Relaxed crystal structures

LaAgO2 (R-3m), relaxed in B3LYP:
{"group": "R-3m", "cell": {"a": 3.853, "c": 18.747}, "sites": [["Ag", "3a", 0, 0, 0], ["La", "3b", 0, 0, 0.5], ["O", "6c", 0, 0, 0.1103]]}

La7Ag8IrO16 (R-3m), relaxed in B3LYP:
{"group": "R-3m", "cell": {"a": 7.547, "c": 37.322}, "sites": [["Ag", "6c", 0, 0, 0.249], ["Ag", "18h", 0.1521, 0.8479, 0.5818], ["La", "3a", 0, 0, 0], ["La", "9d", 0.5, 0, 0.5], ["La", "9e", 0.5, 0, 0], ["Ir", "3b", 0, 0, 0.5], ["O", "6c", 0, 0, 0.1933], ["O", "6c", 0, 0, 0.3042], ["O", "18h", 0.1488, 0.8512, 0.5263], ["O", "18h", 0.1664, 0.8336, 0.6372]]}

La7Ag8GaO16 (Cm), relaxed in B3LYP:
{"group": "Cm", "cell": {"a": 13.235, "b": 7.49, "c": 13.208, "beta": 109.12}, "sites": [["Ag", "2a", 0, 0, 0], ["Ag", "2a", 0.0118, 0, 0.5049], ["Ag", "2a", 0.4774, 0, 0.4898], ["Ag", "2a", 0.5065, 0, 0.0024], ["Ag", "4b", 0.2632, 0.2806, 0.5014], ["Ag", "4b", 0.2712, 0.2831, 0.9868], ["La", "2a", 0.2593, 0, 0.2378], ["La", "2a", 0.2662, 0, 0.7336], ["La", "2a", 0.7624, 0, 0.2455], ["La", "4b", 0.014, 0.2497, 0.2526], ["La", "4b", 0.0169, 0.254, 0.7537], ["Ga", "2a", 0.7912, 0, 0.7604], ["O", "2a", 0.066, 0, 0.1635], ["O", "2a", 0.0749, 0, 0.6726], ["O", "2a", 0.4502, 0, 0.8386], ["O", "2a", 0.4514, 0, 0.3284], ["O", "2a", 0.4952, 0, 0.6472], ["O", "2a", 0.5686, 0, 0.1662], ["O", "2a", 0.9436, 0, 0.8357], ["O", "2a", 0.9564, 0, 0.339], ["O", "4b", 0.2095, 0.249, 0.3346], ["O", "4b", 0.2185, 0.3016, 0.8183], ["O", "4b", 0.3141, 0.2924, 0.6689], ["O", "4b", 0.3179, 0.2535, 0.1538]]}

La7Ag8InO16 (R-3m), relaxed in B3LYP:
{"group": "R-3m", "cell": {"a": 7.595, "c": 37.499}, "sites": [["Ag", "6c", 0, 0, 0.2493], ["Ag", "18h", 0.1582, 0.8418, 0.5826], ["La", "3a", 0, 0, 0], ["La", "9d", 0.5, 0, 0.5], ["La", "9e", 0.5, 0, 0], ["In", "3b", 0, 0, 0.5], ["O", "6c", 0, 0, 0.1938], ["O", "6c", 0, 0, 0.3044], ["O", "18h", 0.1548, 0.8452, 0.5275], ["O", "18h", 0.1664, 0.8336, 0.6378]]}

La7Ag8ZrO16 (Cm), relaxed in r2SCAN:
{"group": "Cm", "cell": {"a": 12.981, "b": 7.493, "c": 13.045, "beta": 108.97}, "sites": [["Ag", "2a", 0, 0, 0], ["Ag", "2a", 0.0266, 0, 0.512], ["Ag", "2a", 0.4663, 0, 0.5087], ["Ag", "2a", 0.5257, 0, 0.0047], ["Ag", "4b", 0.2652, 0.284, 0.0065], ["Ag", "4b", 0.2757, 0.1965, 0.5133], ["La", "2a", 0.2614, 0, 0.2528], ["La", "2a", 0.2697, 0, 0.7682], ["La", "2a", 0.7669, 0, 0.2702], ["La", "4b", 0.0129, 0.2511, 0.2554], ["La", "4b", 0.0131, 0.2519, 0.7498], ["Zr", "2a", 0.7622, 0, 0.7524], ["O", "2a", 0.0646, 0, 0.1644], ["O", "2a", 0.0788, 0, 0.6785], ["O", "2a", 0.4567, 0, 0.3382], ["O", "2a", 0.4635, 0, 0.8373], ["O", "2a", 0.5728, 0, 0.1694], ["O", "2a", 0.596, 0, 0.6739], ["O", "2a", 0.9431, 0, 0.8337], ["O", "2a", 0.9641, 0, 0.3483], ["O", "4b", 0.2058, 0.245, 0.3441], ["O", "4b", 0.2153, 0.2803, 0.8402], ["O", "4b", 0.3108, 0.2768, 0.681], ["O", "4b", 0.3165, 0.2591, 0.1706]]}

La7LuAg8O16 (R-3m), relaxed in B3LYP:
{"group": "R-3m", "cell": {"a": 7.612, "c": 37.496}, "sites": [["Ag", "6c", 0, 0, 0.2495], ["Ag", "18h", 0.1602, 0.8398, 0.5827], ["La", "3a", 0, 0, 0], ["La", "9d", 0.5, 0, 0.5], ["La", "9e", 0.5, 0, 0], ["Lu", "3b", 0, 0, 0.5], ["O", "6c", 0, 0, 0.1942], ["O", "6c", 0, 0, 0.3046], ["O", "18h", 0.1569, 0.8431, 0.5275], ["O", "18h", 0.1665, 0.8335, 0.6379]]}

La7YAg8O16 (R-3m), relaxed in B3LYP:
{"group": "R-3m", "cell": {"a": 7.631, "c": 37.489}, "sites": [["Ag", "6c", 0, 0, 0.2496], ["Ag", "18h", 0.1615, 0.8385, 0.5828], ["La", "3a", 0, 0, 0], ["La", "9d", 0.5, 0, 0.5], ["La", "9e", 0.5, 0, 0], ["Y", "3b", 0, 0, 0.5], ["O", "6c", 0, 0, 0.1943], ["O", "6c", 0, 0, 0.3047], ["O", "18h", 0.159, 0.841, 0.5276], ["O", "18h", 0.1666, 0.8334, 0.638]]}

La7CeAg8O16 (R-3m), relaxed in B3LYP:
{"group": "R-3m", "cell": {"a": 7.692, "c": 37.477}, "sites": [["Ag", "6c", 0, 0, 0.2499], ["Ag", "18h", 0.1654, 0.8346, 0.5832], ["La", "3a", 0, 0, 0], ["La", "9d", 0.5, 0, 0.5], ["La", "9e", 0.5, 0, 0], ["Ce", "3b", 0, 0, 0.5], ["O", "6c", 0, 0, 0.1947], ["O", "6c", 0, 0, 0.3051], ["O", "18h", 0.1652, 0.8348, 0.528], ["O", "18h", 0.1666, 0.8334, 0.6384]]}

La7Ag8RhO16 (R-3m), relaxed in B3LYP:
{"group": "R-3m", "cell": {"a": 7.537, "c": 37.369}, "sites": [["Ag", "6c", 0, 0, 0.249], ["Ag", "18h", 0.1514, 0.8486, 0.5818], ["La", "3a", 0, 0, 0], ["La", "9d", 0.5, 0, 0.5], ["La", "9e", 0.5, 0, 0], ["Rh", "3b", 0, 0, 0.5], ["O", "6c", 0, 0, 0.1934], ["O", "6c", 0, 0, 0.3041], ["O", "18h", 0.1486, 0.8514, 0.5265], ["O", "18h", 0.1664, 0.8336, 0.6372]]}

La7Ag8ScO16 (R-3m), relaxed in B3LYP:
{"group": "R-3m", "cell": {"a": 7.561, "c": 37.456}, "sites": [["Ag", "6c", 0, 0, 0.2493], ["Ag", "18h", 0.1561, 0.8439, 0.5822], ["La", "3a", 0, 0, 0], ["La", "9d", 0.5, 0, 0.5], ["La", "9e", 0.5, 0, 0], ["Sc", "3b", 0, 0, 0.5], ["O", "6c", 0, 0, 0.1939], ["O", "6c", 0, 0, 0.3043], ["O", "18h", 0.1514, 0.8486, 0.527], ["O", "18h", 0.1665, 0.8335, 0.6375]]}

La7Ag8GaO16 (R-3m), no spin, relaxed in B3LYP:
{"group": "R-3m", "cell": {"a": 7.526, "c": 37.378}, "sites": [["Ag", "6c", 0, 0, 0.2489], ["Ag", "18h", 0.1526, 0.8474, 0.5817], ["La", "3a", 0, 0, 0], ["La", "9d", 0.5, 0, 0.5], ["La", "9e", 0.5, 0, 0], ["Ga", "3b", 0, 0, 0.5], ["O", "6c", 0, 0, 0.1932], ["O", "6c", 0, 0, 0.304], ["O", "18h", 0.1455, 0.8545, 0.5265], ["O", "18h", 0.1664, 0.8336, 0.6371]]}
